Relaxed structures from a DFT study of interstitial Na at the inversion domain boundary of the type IDB* on (10-10) in GaN (P63mc)

They can include metastable forms and reference structures, such as a clean host or a free molecule. Learned potentials proposed many of the starting structures, and made any amorphous part.

A guest at one site (Ga144N144Na, charge +1), relaxed in r2SCAN:
289
Lattice="9.551 0 0 0 10.3685 0 0 0 33.1744" pbc="T T T"
N 6.364 3.203 0.828
Ga 6.364 5.156 0.84
Ga 3.186 10.33 0.844
Ga 6.364 10.333 0.847
Ga 9.542 10.33 0.844
N 3.18 3.194 0.864
N 9.549 3.194 0.864
Ga 3.182 5.148 0.852
Ga 9.547 5.148 0.852
N 3.179 8.379 0.864
N 6.364 8.384 0.859
N 9.55 8.379 0.864
Ga 4.788 2.552 1.729
Ga 7.94 2.552 1.729
N 1.589 0.598 1.766
N 4.775 0.603 1.782
N 7.954 0.603 1.782
Ga 1.589 2.551 1.77
N 1.589 5.776 1.785
N 4.775 5.796 1.77
N 7.953 5.796 1.77
Ga 1.589 7.726 1.763
Ga 4.774 7.747 1.766
Ga 7.954 7.747 1.766
N 1.588 3.173 3.64
N 4.847 3.239 3.564
N 7.881 3.239 3.563
Ga 1.588 5.146 3.618
Ga 4.794 5.195 3.602
Ga 7.934 5.195 3.602
N 1.588 8.353 3.621
N 4.772 8.371 3.621
N 7.955 8.371 3.621
Ga 1.588 10.281 3.559
Ga 4.78 10.321 3.614
Ga 7.947 10.32 3.614
Ga 3.326 2.637 4.438
Ga 9.402 2.637 4.438
N 3.205 0.602 4.54
N 6.364 0.597 4.549
N 9.523 0.602 4.54
Ga 6.364 2.541 4.539
N 3.185 5.769 4.541
N 9.543 5.769 4.541
Ga 3.186 7.724 4.533
Ga 6.364 7.745 4.542
Ga 9.542 7.724 4.533
N 6.364 5.8 4.557
Na 1.588 1.617 5.5
N 0.01 3.187 6.377
N 3.167 3.186 6.377
N 6.364 3.19 6.377
Ga 3.192 5.149 6.394
Ga 6.364 5.139 6.4
Ga 9.536 5.149 6.394
N 3.183 8.348 6.387
N 9.545 8.348 6.387
N 6.364 8.383 6.385
Ga 6.364 10.326 6.404
Ga 3.226 10.27 6.459
Ga 9.502 10.269 6.459
N 1.588 0.577 7.339
N 4.787 0.585 7.303
N 7.941 0.585 7.303
Ga 4.77 2.566 7.286
Ga 7.958 2.566 7.286
N 1.588 5.734 7.296
N 4.776 5.759 7.289
N 7.952 5.759 7.289
Ga 1.589 7.73 7.289
Ga 4.784 7.736 7.285
Ga 7.944 7.736 7.285
Ga 1.589 2.765 7.489
N 4.768 2.638 9.228
N 7.961 2.638 9.228
Ga 4.775 5.838 9.246
Ga 7.954 5.838 9.246
N 1.589 7.816 9.225
N 4.774 7.819 9.222
N 7.955 7.819 9.222
Ga 1.589 0.638 9.27
Ga 4.776 0.656 9.259
Ga 7.953 0.656 9.259
N 1.589 2.64 9.341
Ga 1.589 5.84 9.262
N 3.186 0.023 10.136
N 6.364 0.024 10.134
N 9.543 0.023 10.137
Ga 6.365 3.265 10.121
N 3.185 5.213 10.133
N 6.364 5.207 10.126
N 9.544 5.213 10.133
Ga 3.184 8.445 10.119
Ga 6.365 8.447 10.118
Ga 9.545 8.445 10.119
Ga 3.211 3.275 10.172
Ga 9.518 3.275 10.172
Ga 3.184 0.672 11.988
Ga 6.365 0.675 11.984
Ga 9.545 0.672 11.988
N 3.188 2.623 11.987
N 6.365 2.626 11.96
N 9.541 2.622 11.987
Ga 3.183 5.865 11.985
Ga 6.365 5.861 11.977
Ga 9.546 5.865 11.985
N 3.182 7.812 11.958
N 6.365 7.81 11.956
N 9.548 7.812 11.958
N 1.589 0.032 12.882
N 4.775 0.031 12.885
N 7.954 0.031 12.885
Ga 1.589 3.264 12.898
Ga 4.781 3.264 12.9
Ga 7.949 3.264 12.9
N 1.589 5.217 12.879
N 4.775 5.217 12.881
N 7.955 5.217 12.881
Ga 1.589 8.448 12.884
Ga 4.775 8.446 12.885
Ga 7.955 8.446 12.885
Ga 1.589 0.672 14.73
Ga 4.774 0.671 14.731
Ga 7.956 0.671 14.731
N 1.589 2.624 14.724
N 4.776 2.623 14.726
N 7.954 2.623 14.726
Ga 1.589 5.857 14.727
Ga 4.774 5.857 14.728
Ga 7.956 5.857 14.728
N 1.589 7.809 14.715
N 4.773 7.809 14.715
N 7.956 7.809 14.715
N 3.181 0.032 15.635
N 6.365 0.031 15.638
N 9.549 0.032 15.635
Ga 3.182 3.264 15.644
Ga 6.365 3.264 15.649
Ga 9.548 3.264 15.644
N 3.182 5.216 15.634
N 6.365 5.216 15.636
N 9.548 5.216 15.634
Ga 3.181 8.448 15.639
Ga 6.365 8.447 15.64
Ga 9.549 8.448 15.639
Ga 3.181 0.671 17.478
Ga 6.365 0.671 17.48
Ga 9.549 0.671 17.478
N 3.182 2.624 17.474
N 6.365 2.624 17.477
N 9.549 2.624 17.474
Ga 3.181 5.856 17.477
Ga 6.365 5.857 17.478
Ga 9.549 5.856 17.477
N 3.181 7.809 17.47
N 6.365 7.809 17.471
N 9.549 7.809 17.47
N 1.59 0.033 18.388
N 4.773 0.032 18.389
N 7.957 0.032 18.389
Ga 1.59 3.265 18.392
Ga 4.773 3.265 18.393
Ga 7.957 3.265 18.393
N 1.59 5.217 18.387
N 4.773 5.217 18.388
N 7.957 5.217 18.388
Ga 1.59 8.449 18.389
Ga 4.773 8.449 18.39
Ga 7.957 8.449 18.39
Ga 1.59 0.672 20.229
Ga 4.773 0.672 20.229
Ga 7.957 0.672 20.229
N 1.59 2.625 20.226
N 4.773 2.625 20.227
N 7.957 2.625 20.227
Ga 1.59 5.856 20.228
Ga 4.773 5.856 20.229
Ga 7.957 5.856 20.229
N 1.59 7.81 20.224
N 4.773 7.81 20.224
N 7.957 7.81 20.224
N 3.181 0.035 21.141
N 6.365 0.035 21.141
N 9.549 0.035 21.141
Ga 3.181 3.271 21.135
Ga 6.365 3.271 21.135
Ga 9.549 3.271 21.135
N 3.181 5.22 21.141
N 6.365 5.22 21.141
N 9.549 5.22 21.141
Ga 3.181 8.455 21.134
Ga 6.365 8.455 21.134
Ga 9.549 8.455 21.134
Ga 3.181 0.676 22.986
Ga 6.365 0.676 22.986
Ga 9.549 0.676 22.986
N 3.181 2.619 22.974
N 6.365 2.619 22.974
N 9.549 2.619 22.974
Ga 3.182 5.86 22.985
Ga 6.365 5.86 22.986
Ga 9.549 5.86 22.985
N 3.181 7.804 22.973
N 6.365 7.804 22.973
N 9.549 7.804 22.973
N 1.59 0.048 23.865
N 4.773 0.048 23.865
N 7.957 0.048 23.865
Ga 1.59 3.252 23.855
Ga 4.773 3.252 23.856
Ga 7.957 3.252 23.856
N 1.59 5.232 23.864
N 4.773 5.232 23.865
N 7.957 5.232 23.865
Ga 1.59 8.436 23.855
Ga 4.773 8.436 23.855
Ga 7.957 8.436 23.855
N 1.589 3.188 25.802
N 4.773 3.188 25.803
N 7.957 3.188 25.803
Ga 1.589 5.169 25.806
Ga 4.773 5.169 25.806
Ga 7.957 5.169 25.806
N 1.589 8.372 25.803
N 4.773 8.372 25.803
N 7.957 8.372 25.803
Ga 1.589 10.352 25.806
Ga 4.773 10.353 25.806
Ga 7.957 10.353 25.806
N 3.181 0.615 26.695
N 6.365 0.615 26.694
N 9.549 0.615 26.695
Ga 3.181 2.559 26.674
Ga 6.365 2.559 26.675
Ga 9.549 2.559 26.674
N 3.181 5.8 26.694
N 6.365 5.799 26.695
N 9.549 5.8 26.694
Ga 3.181 7.743 26.676
Ga 6.365 7.743 26.676
Ga 9.549 7.743 26.676
N 3.179 3.198 28.526
N 6.365 3.198 28.527
N 9.55 3.198 28.526
Ga 3.18 5.147 28.527
Ga 6.365 5.147 28.528
Ga 9.549 5.147 28.527
N 3.18 8.382 28.528
N 6.365 8.382 28.528
N 9.549 8.382 28.528
Ga 3.18 10.331 28.527
Ga 6.365 10.331 28.527
Ga 9.549 10.331 28.527
N 1.589 0.606 29.445
N 4.773 0.607 29.442
N 7.957 0.607 29.442
Ga 1.589 2.56 29.433
Ga 4.771 2.56 29.429
Ga 7.959 2.56 29.429
N 1.589 5.791 29.445
N 4.772 5.791 29.442
N 7.957 5.791 29.442
Ga 1.589 7.744 29.435
Ga 4.772 7.745 29.433
Ga 7.957 7.745 29.433
N 1.589 3.198 31.281
N 4.768 3.199 31.275
N 7.961 3.199 31.275
Ga 1.589 5.15 31.273
Ga 4.771 5.151 31.27
Ga 7.958 5.151 31.27
N 1.589 8.381 31.283
N 4.771 8.382 31.282
N 7.957 8.382 31.282
Ga 1.589 10.333 31.272
Ga 4.773 10.333 31.269
Ga 7.956 10.333 31.269
N 3.182 0.606 32.196
N 6.364 0.606 32.194
N 9.547 0.606 32.196
Ga 3.179 2.558 32.184
Ga 6.364 2.557 32.164
Ga 9.55 2.558 32.184
N 3.18 5.788 32.2
N 6.364 5.793 32.191
N 9.548 5.788 32.2
Ga 3.181 7.741 32.188
Ga 6.364 7.744 32.185
Ga 9.548 7.741 32.188

A guest at one site (Ga144N144Na, charge +1), relaxed in r2SCAN:
289
Lattice="9.551 0 0 0 10.3685 0 0 0 33.1744" pbc="T T T"
Ga 3.192 5.154 0.849
Ga 9.544 5.154 0.849
Ga 3.21 10.329 0.811
Ga 9.525 10.329 0.811
N 3.196 3.204 0.855
N 6.368 3.192 0.867
N 9.539 3.204 0.855
Ga 6.368 5.145 0.855
N 3.187 8.379 0.855
N 6.368 8.381 0.856
N 9.548 8.379 0.855
Ga 6.368 10.333 0.855
N 1.592 0.647 1.663
Ga 1.592 2.602 1.74
Ga 1.592 7.725 1.749
N 4.771 0.598 1.787
N 7.964 0.598 1.787
Ga 4.777 2.553 1.775
Ga 7.958 2.553 1.775
N 1.592 5.775 1.782
N 4.777 5.784 1.789
N 7.958 5.784 1.789
Ga 4.782 7.735 1.762
Ga 7.954 7.735 1.762
Ga 1.592 0.066 3.423
N 1.592 3.172 3.617
N 4.777 3.179 3.628
N 7.958 3.179 3.628
Ga 1.592 5.131 3.614
Ga 4.785 5.13 3.617
Ga 7.95 5.13 3.617
N 1.592 8.378 3.583
N 4.789 8.373 3.612
N 7.946 8.373 3.612
Ga 4.773 10.329 3.622
Ga 7.962 10.329 3.622
Ga 3.187 2.544 4.541
Ga 6.368 2.546 4.545
Ga 9.548 2.544 4.541
N 3.186 5.755 4.549
N 6.368 5.781 4.547
N 9.549 5.755 4.549
Ga 3.238 7.676 4.497
Ga 6.368 7.728 4.535
Ga 9.498 7.676 4.497
N 0.017 0.579 4.558
N 3.167 0.579 4.559
N 6.368 0.592 4.555
Na 1.592 9.409 5.443
N 3.188 3.187 6.391
N 6.368 3.22 6.382
N 9.547 3.187 6.391
Ga 3.186 5.136 6.408
Ga 9.549 5.136 6.408
Ga 6.368 5.159 6.397
N 3.206 8.391 6.401
N 6.368 8.383 6.382
N 9.529 8.391 6.401
Ga 6.368 10.323 6.397
Ga 3.325 0.05 6.511
Ga 9.41 0.05 6.511
N 1.592 0.573 7.28
N 4.854 0.642 7.342
N 7.881 0.642 7.342
Ga 1.592 2.578 7.289
Ga 4.796 2.626 7.311
Ga 7.94 2.626 7.311
N 1.592 5.752 7.301
N 4.775 5.766 7.292
N 7.96 5.766 7.292
Ga 1.592 7.706 7.344
Ga 4.786 7.741 7.289
Ga 7.949 7.741 7.289
N 1.592 2.644 9.226
N 4.779 2.665 9.246
N 7.956 2.665 9.246
N 4.778 7.828 9.227
N 7.956 7.828 9.227
Ga 1.592 0.666 9.252
Ga 4.792 0.692 9.293
Ga 7.943 0.692 9.293
Ga 1.592 5.827 9.268
Ga 4.776 5.846 9.251
Ga 7.959 5.846 9.251
N 1.592 7.814 9.255
N 3.186 0.036 10.124
N 9.549 0.036 10.124
Ga 0.004 3.275 10.13
Ga 3.18 3.275 10.13
Ga 6.367 3.29 10.144
N 3.187 5.216 10.134
N 6.367 5.227 10.133
N 9.547 5.216 10.134
Ga 3.192 8.456 10.125
Ga 6.367 8.455 10.124
Ga 9.543 8.457 10.125
N 6.367 0.034 10.155
Ga 0.002 0.684 11.983
Ga 3.182 0.684 11.983
Ga 6.367 0.687 12.001
N 0.001 2.633 11.963
N 3.183 2.633 11.963
N 6.367 2.636 11.97
Ga 3.185 5.872 11.983
Ga 6.367 5.874 11.984
Ga 9.55 5.872 11.983
N 3.186 7.821 11.961
N 6.367 7.822 11.962
N 9.549 7.821 11.961
N 1.592 0.039 12.879
N 4.772 0.041 12.885
N 7.963 0.041 12.885
Ga 1.592 3.272 12.889
Ga 4.774 3.273 12.89
Ga 7.961 3.273 12.89
N 1.592 5.226 12.878
N 4.776 5.226 12.881
N 7.959 5.226 12.881
Ga 1.592 8.454 12.884
Ga 4.776 8.456 12.888
Ga 7.959 8.456 12.888
Ga 1.592 0.68 14.726
Ga 4.773 0.681 14.73
Ga 7.961 0.68 14.73
N 1.592 2.632 14.717
N 4.775 2.632 14.718
N 7.96 2.632 14.718
Ga 1.592 5.864 14.726
Ga 4.775 5.864 14.727
Ga 7.959 5.864 14.727
N 1.592 7.816 14.714
N 4.776 7.816 14.717
N 7.959 7.816 14.717
N 0.001 0.039 15.634
N 3.182 0.039 15.634
N 6.367 0.04 15.633
Ga 0.001 3.271 15.641
Ga 3.183 3.271 15.641
Ga 6.367 3.271 15.64
N 0 5.224 15.633
N 3.183 5.224 15.633
N 6.367 5.223 15.633
Ga 0 8.455 15.639
Ga 3.183 8.455 15.639
Ga 6.367 8.455 15.64
Ga 0 0.678 17.476
Ga 3.183 0.678 17.476
Ga 6.367 0.678 17.476
N 0 2.631 17.47
N 3.183 2.631 17.47
N 6.367 2.631 17.47
Ga 0 5.863 17.475
Ga 3.183 5.863 17.475
Ga 6.367 5.863 17.476
N 0 7.815 17.469
N 3.183 7.815 17.469
N 6.367 7.815 17.47
N 1.592 0.038 18.386
N 4.775 0.039 18.385
N 7.959 0.039 18.385
Ga 1.592 3.271 18.389
Ga 4.775 3.271 18.389
Ga 7.959 3.271 18.389
N 1.592 5.223 18.386
N 4.775 5.223 18.385
N 7.959 5.223 18.385
Ga 1.592 8.455 18.388
Ga 4.775 8.455 18.388
Ga 7.959 8.455 18.388
Ga 1.592 0.677 20.227
Ga 4.775 0.677 20.226
Ga 7.959 0.677 20.226
N 1.592 2.631 20.223
N 4.775 2.631 20.223
N 7.959 2.631 20.223
Ga 1.592 5.861 20.227
Ga 4.775 5.861 20.226
Ga 7.959 5.861 20.226
N 1.592 7.815 20.222
N 4.775 7.815 20.222
N 7.959 7.815 20.222
N 0 0.04 21.138
N 3.184 0.04 21.138
N 6.367 0.04 21.138
Ga 0 3.275 21.132
Ga 3.184 3.275 21.132
Ga 6.367 3.275 21.132
N 0 5.224 21.138
N 3.184 5.224 21.138
N 6.367 5.224 21.138
Ga 0 8.46 21.131
Ga 3.183 8.46 21.131
Ga 6.367 8.46 21.131
Ga 0 0.68 22.983
Ga 3.183 0.68 22.983
Ga 6.367 0.68 22.982
N 0 2.624 22.971
N 3.183 2.624 22.971
N 6.367 2.624 22.971
Ga 0 5.864 22.983
Ga 3.183 5.864 22.983
Ga 6.367 5.864 22.983
N 0 7.808 22.97
N 3.183 7.808 22.97
N 6.367 7.808 22.97
N 1.592 0.051 23.862
N 4.775 0.051 23.86
N 7.959 0.051 23.86
Ga 1.592 3.255 23.853
Ga 4.775 3.255 23.853
Ga 7.959 3.255 23.853
N 1.592 5.236 23.863
N 4.775 5.236 23.863
N 7.959 5.236 23.863
Ga 1.592 8.439 23.852
Ga 4.775 8.439 23.852
Ga 7.959 8.439 23.852
N 1.592 3.191 25.801
N 4.775 3.191 25.8
N 7.96 3.191 25.8
Ga 1.592 5.172 25.805
Ga 4.775 5.171 25.804
Ga 7.96 5.171 25.804
N 1.592 8.375 25.8
N 4.775 8.375 25.799
N 7.96 8.375 25.799
Ga 1.592 10.356 25.803
Ga 4.775 10.356 25.801
Ga 7.96 10.356 25.801
N 0 0.618 26.69
N 3.184 0.618 26.69
N 6.367 0.619 26.687
Ga 0 2.562 26.674
Ga 3.184 2.562 26.674
Ga 6.367 2.562 26.672
N 0 5.802 26.694
N 3.184 5.802 26.694
N 6.367 5.802 26.692
Ga 0 7.746 26.673
Ga 3.184 7.746 26.673
Ga 6.367 7.745 26.671
N 0 3.2 28.526
N 3.184 3.2 28.526
N 6.368 3.201 28.523
Ga 0 5.149 28.527
Ga 3.184 5.149 28.527
Ga 6.368 5.149 28.525
N 0 8.384 28.525
N 3.184 8.384 28.525
N 6.368 8.384 28.522
Ga -0.001 10.334 28.522
Ga 3.185 10.334 28.522
Ga 6.368 10.333 28.517
N 1.592 0.61 29.436
N 4.779 0.61 29.434
N 7.956 0.609 29.434
Ga 1.592 2.563 29.431
Ga 4.777 2.563 29.43
Ga 7.958 2.563 29.43
N 1.592 5.793 29.444
N 4.776 5.793 29.443
N 7.959 5.793 29.443
Ga 1.592 7.746 29.43
Ga 4.777 7.746 29.428
Ga 7.959 7.746 29.428
N 1.592 3.199 31.281
N 4.779 3.2 31.278
N 7.956 3.2 31.278
Ga 1.592 5.152 31.273
Ga 4.778 5.151 31.271
Ga 7.957 5.152 31.271
N 1.592 8.385 31.278
N 4.778 8.383 31.276
N 7.957 8.383 31.276
Ga 1.592 10.336 31.262
Ga 4.783 10.335 31.259
Ga 7.952 10.335 31.259
N 3.192 0.609 32.174
N 6.368 0.605 32.2
N 9.543 0.609 32.174
Ga 3.188 2.562 32.18
Ga 6.368 2.559 32.19
Ga 9.547 2.562 32.18
N 3.185 5.792 32.197
N 6.368 5.789 32.202
N 9.55 5.792 32.197
Ga 3.186 7.742 32.178
Ga 6.368 7.742 32.183
Ga 9.549 7.742 32.178

A guest at one site (Ga144N144Na, charge +1), relaxed in r2SCAN:
289
Lattice="9.551 0 0 0 10.3685 0 0 0 33.1744" pbc="T T T"
N 0 3.193 0.864
N 3.184 3.193 0.864
N 6.368 3.194 0.862
Ga 0 5.146 0.861
Ga 3.184 5.146 0.861
Ga 6.368 5.146 0.859
N 0 8.377 0.866
N 3.184 8.377 0.866
N 6.368 8.377 0.864
Ga 0 10.33 0.855
Ga 3.185 10.33 0.855
Ga 6.368 10.329 0.85
N 1.592 0.601 1.775
N 4.779 0.601 1.774
N 7.957 0.601 1.774
Ga 1.592 2.553 1.77
Ga 4.777 2.554 1.769
Ga 7.959 2.554 1.769
N 1.592 5.785 1.785
N 4.776 5.785 1.784
N 7.959 5.785 1.784
Ga 1.592 7.736 1.772
Ga 4.777 7.736 1.772
Ga 7.959 7.736 1.772
N 1.592 3.192 3.617
N 4.779 3.194 3.615
N 7.957 3.194 3.615
Ga 1.592 5.146 3.615
Ga 4.778 5.147 3.615
Ga 7.958 5.147 3.615
N 1.592 8.376 3.62
N 4.778 8.376 3.619
N 7.958 8.376 3.619
Ga 1.592 10.33 3.601
Ga 4.784 10.329 3.599
Ga 7.952 10.329 3.599
N 3.192 0.602 4.513
N 6.368 0.598 4.54
N 9.544 0.602 4.513
Ga 6.368 2.549 4.516
Ga 3.187 2.552 4.511
Ga 9.548 2.552 4.511
N 0 5.781 4.541
N 3.185 5.781 4.541
N 6.368 5.783 4.544
Ga 3.186 7.728 4.514
Ga 6.368 7.732 4.522
Ga 9.55 7.728 4.514
Ga 3.214 10.317 6.327
Ga 9.521 10.317 6.327
N 3.189 3.201 6.363
N 6.368 3.2 6.366
N 9.546 3.201 6.363
Ga 3.188 5.148 6.38
Ga 6.368 5.146 6.382
Ga 9.548 5.148 6.38
N 3.189 8.38 6.367
N 6.368 8.386 6.374
N 9.547 8.38 6.367
Ga 6.368 10.328 6.378
N 1.592 0.584 7.159
Ga 1.592 2.586 7.23
Ga 4.78 2.568 7.241
Ga 7.956 2.568 7.241
Ga 1.592 7.753 7.238
N 4.772 0.586 7.271
N 7.964 0.586 7.271
N 1.592 5.777 7.274
N 4.777 5.774 7.277
N 7.958 5.774 7.277
Ga 4.778 7.755 7.253
Ga 7.957 7.755 7.253
Ga 1.592 0.46 9.011
Ga 4.774 0.658 9.213
Ga 7.962 0.658 9.213
N 1.592 2.647 9.16
N 4.791 2.639 9.196
N 7.945 2.639 9.196
Ga 1.592 5.863 9.21
Ga 4.788 5.857 9.215
Ga 7.948 5.857 9.215
N 4.78 7.834 9.211
N 7.956 7.834 9.211
N 1.592 7.859 9.203
Ga 3.23 3.323 10.04
Ga 9.506 3.323 10.04
N 0.014 0.038 10.122
N 3.171 0.038 10.122
N 6.368 0.034 10.122
Ga 6.368 3.267 10.096
N 3.186 5.244 10.113
N 6.368 5.21 10.114
N 9.549 5.244 10.113
Ga 3.196 8.443 10.105
Ga 9.54 8.443 10.105
Ga 6.368 8.453 10.1
Na 1.592 1.607 11
N 6.368 7.793 11.942
Ga 6.368 0.683 11.96
N 3.209 2.622 11.959
N 6.368 2.627 11.95
N 9.526 2.622 11.959
Ga 6.368 5.847 11.957
Ga 3.189 5.869 11.966
Ga 9.546 5.869 11.966
N 3.189 7.823 11.958
N 9.546 7.823 11.958
Ga 3.33 0.587 12.061
Ga 9.406 0.587 12.061
N 1.592 0.051 12.86
Ga 1.592 3.312 12.941
Ga 4.784 3.272 12.886
Ga 7.951 3.272 12.886
N 1.592 5.24 12.879
N 4.776 5.222 12.878
N 7.959 5.222 12.878
Ga 1.592 8.447 12.882
Ga 4.798 8.398 12.897
Ga 7.938 8.398 12.897
N 4.851 10.354 12.936
N 7.885 10.354 12.936
Ga 1.592 0.673 14.729
N 1.592 2.626 14.734
N 4.778 2.621 14.718
N 7.957 2.621 14.718
Ga 4.778 5.846 14.733
Ga 7.958 5.846 14.733
Ga 1.592 5.867 14.736
N 1.592 7.817 14.715
N 4.779 7.797 14.729
N 7.957 7.797 14.729
Ga 4.792 0.672 14.771
Ga 7.943 0.672 14.771
N 0.001 0.031 15.635
N 3.183 0.031 15.635
N 0.002 5.214 15.636
N 3.182 5.214 15.636
N 6.368 5.209 15.64
Ga -0.001 8.445 15.647
Ga 3.185 8.445 15.647
N 6.368 0.022 15.671
Ga 3.19 3.263 15.655
Ga 6.368 3.26 15.653
Ga 9.546 3.263 15.655
Ga 6.368 8.437 15.66
Ga 0.002 0.667 17.49
Ga 3.183 0.667 17.49
Ga 6.368 0.667 17.51
N -0.001 2.619 17.478
N 3.185 2.619 17.478
N 6.368 2.619 17.48
Ga 6.368 5.849 17.489
Ga 0 5.852 17.486
Ga 3.184 5.852 17.486
N 0.001 7.805 17.474
N 3.184 7.805 17.474
N 6.368 7.8 17.483
N 1.592 0.027 18.393
N 4.771 0.026 18.399
N 7.964 0.026 18.399
Ga 1.592 3.26 18.402
Ga 4.776 3.26 18.405
Ga 7.96 3.26 18.405
N 1.592 5.212 18.391
N 4.775 5.211 18.393
N 7.961 5.211 18.393
Ga 1.592 8.443 18.401
Ga 4.775 8.442 18.404
Ga 7.961 8.442 18.404
Ga 1.592 0.665 20.241
Ga 4.774 0.665 20.245
Ga 7.962 0.665 20.245
N 1.592 2.618 20.23
N 4.776 2.618 20.232
N 7.96 2.618 20.232
Ga 1.592 5.849 20.239
Ga 4.776 5.849 20.241
Ga 7.96 5.849 20.241
N 1.592 7.803 20.229
N 4.775 7.802 20.232
N 7.96 7.802 20.232
N 0.002 0.027 21.149
N 3.182 0.027 21.149
N 6.368 0.027 21.147
Ga 0.001 3.263 21.147
Ga 3.184 3.263 21.147
Ga 6.368 3.263 21.148
N 0.001 5.211 21.146
N 3.184 5.211 21.146
N 6.368 5.211 21.146
Ga 0.001 8.446 21.147
Ga 3.183 8.446 21.147
Ga 6.368 8.446 21.147
Ga 0.001 0.666 23
Ga 3.183 0.666 23
Ga 6.368 0.666 22.999
N 0.001 2.61 22.98
N 3.184 2.61 22.98
N 6.368 2.61 22.98
Ga 0.001 5.851 22.998
Ga 3.184 5.851 22.998
Ga 6.368 5.851 22.998
N 0.001 7.794 22.98
N 3.184 7.794 22.98
N 6.368 7.794 22.979
N 1.592 0.037 23.872
N 4.776 0.037 23.871
N 7.96 0.037 23.871
Ga 1.592 3.241 23.868
Ga 4.776 3.241 23.868
Ga 7.96 3.241 23.868
N 1.592 5.222 23.871
N 4.776 5.222 23.871
N 7.96 5.222 23.871
Ga 1.592 8.425 23.869
Ga 4.776 8.425 23.868
Ga 7.96 8.425 23.868
N 1.592 3.178 25.809
N 4.776 3.178 25.809
N 7.96 3.178 25.809
Ga 1.592 5.158 25.819
Ga 4.776 5.158 25.819
Ga 7.96 5.158 25.819
N 1.592 8.362 25.81
N 4.776 8.362 25.809
N 7.96 8.362 25.809
Ga 1.592 10.342 25.819
Ga 4.776 10.342 25.819
Ga 7.96 10.342 25.819
N 0 0.606 26.7
N 3.184 0.606 26.7
N 6.368 0.606 26.7
Ga 0 2.549 26.688
Ga 3.184 2.549 26.688
Ga 6.368 2.549 26.688
N 0 5.79 26.701
N 3.184 5.79 26.701
N 6.368 5.79 26.701
Ga 0 7.733 26.689
Ga 3.184 7.733 26.689
Ga 6.368 7.733 26.688
N 0.001 3.19 28.533
N 3.184 3.19 28.533
N 6.368 3.19 28.533
Ga 0.001 5.139 28.54
Ga 3.184 5.139 28.54
Ga 6.368 5.139 28.54
N 0.001 8.374 28.533
N 3.184 8.374 28.533
N 6.368 8.374 28.533
Ga 0.001 10.323 28.539
Ga 3.184 10.323 28.539
Ga 6.368 10.323 28.539
N 1.592 0.6 29.448
N 4.776 0.6 29.447
N 7.96 0.6 29.447
Ga 1.592 2.553 29.445
Ga 4.776 2.553 29.445
Ga 7.96 2.553 29.445
N 4.776 5.784 29.45
N 7.96 5.784 29.45
Ga 1.592 7.737 29.446
Ga 4.776 7.737 29.445
Ga 7.96 7.737 29.445
N 1.592 5.784 29.45
N 1.592 3.193 31.286
N 4.776 3.193 31.285
N 7.96 3.193 31.285
Ga 1.592 5.145 31.285
Ga 4.776 5.145 31.284
Ga 7.96 5.145 31.284
N 1.592 8.377 31.287
N 4.776 8.377 31.286
N 7.96 8.377 31.286
Ga 1.592 10.329 31.282
Ga 4.776 10.329 31.281
Ga 7.96 10.329 31.281
N 0 0.601 32.2
N 3.184 0.601 32.2
N 6.368 0.601 32.197
Ga 0 2.554 32.196
Ga 3.184 2.554 32.196
Ga 6.368 2.554 32.194
N 0 5.785 32.204
N 3.184 5.785 32.204
N 6.368 5.785 32.203
Ga 0 7.737 32.197
Ga 3.184 7.737 32.197
Ga 6.368 7.737 32.196
